Relaxed structures: Fm-3m Co2FeAl(110) on I4/mcm Fe2B(101)

3 cells of Co2FeAl(110) on 4 of Fe2B(101), with [1-1-2] along [10-1]; the film is strained by +4.0% and −4.4% in the plane and +0.2% along its normal. The learned potential PET-MAD placed the film on the substrate, for up to three pairs of terminations. DFT then relaxed up to 6 Å on each side of the interface, with the rest of the substrate held and the rest of the film rigid, and the same atoms of each slab alone.

The strained slab of Fm-3m Co2FeAl(110) alone (18 Al, 36 Co and 18 Fe atoms), relaxed in r2SCAN+rVV10:
72
Lattice="5.2391 4.028 0 -6.1938 8.0561 0 0 0 23.04" pbc="T T F"
Al -1.049 3.62 6.444
Al 4.508 3.62 6.444
Al -1.367 7.648 6.444
Co 0.497 1.621 6.507
Co -2.594 5.62 6.507
Co 0.178 5.649 6.507
Co 2.963 5.62 6.507
Co -2.913 9.648 6.507
Co -0.14 9.677 6.507
Fe 1.73 3.62 6.59
Fe -4.146 7.649 6.59
Fe 1.411 7.648 6.59
Fe -0.89 1.607 8.49
Al 1.889 1.607 8.521
Co -2.434 3.624 8.503
Co 0.336 3.617 8.503
Co 3.123 3.624 8.503
Al -3.987 5.635 8.521
Fe -1.208 5.635 8.49
Al 1.571 5.635 8.521
Co -5.539 7.645 8.503
Co 0.018 7.645 8.503
Co -2.752 7.652 8.503
Fe -1.526 9.663 8.49
Co 0.495 1.614 10.513
Al -1.049 3.621 10.521
Fe 1.73 3.621 10.518
Al 4.508 3.621 10.521
Co -2.593 5.628 10.513
Co 0.177 5.642 10.513
Co 2.965 5.628 10.513
Fe -4.146 7.649 10.518
Al -1.367 7.649 10.521
Fe 1.411 7.649 10.518
Co -2.911 9.656 10.513
Co -0.142 9.67 10.513
Fe -0.89 1.607 12.52
Al 1.889 1.607 12.52
Co -2.438 3.622 12.52
Co 0.34 3.622 12.52
Co 3.119 3.621 12.52
Al -3.987 5.636 12.52
Fe -1.208 5.636 12.52
Al 1.571 5.636 12.52
Co -5.535 7.649 12.52
Co -2.757 7.649 12.52
Co 0.022 7.649 12.52
Fe -1.526 9.664 12.52
Co 0.5 1.607 14.52
Al -1.049 3.622 14.52
Fe 1.73 3.622 14.52
Al 4.508 3.621 14.52
Co -2.597 5.636 14.52
Co 0.181 5.636 14.52
Co 2.96 5.635 14.52
Fe -4.146 7.649 14.52
Al -1.367 7.649 14.52
Fe 1.411 7.649 14.52
Co -2.916 9.664 14.52
Co -0.137 9.664 14.52
Fe -0.89 1.607 16.52
Al 1.889 1.607 16.52
Co -2.438 3.622 16.52
Co 0.34 3.622 16.52
Co 3.119 3.621 16.52
Al -3.987 5.636 16.52
Fe -1.208 5.636 16.52
Al 1.571 5.636 16.52
Co -5.535 7.649 16.52
Co -2.757 7.649 16.52
Co 0.022 7.649 16.52
Fe -1.526 9.664 16.52
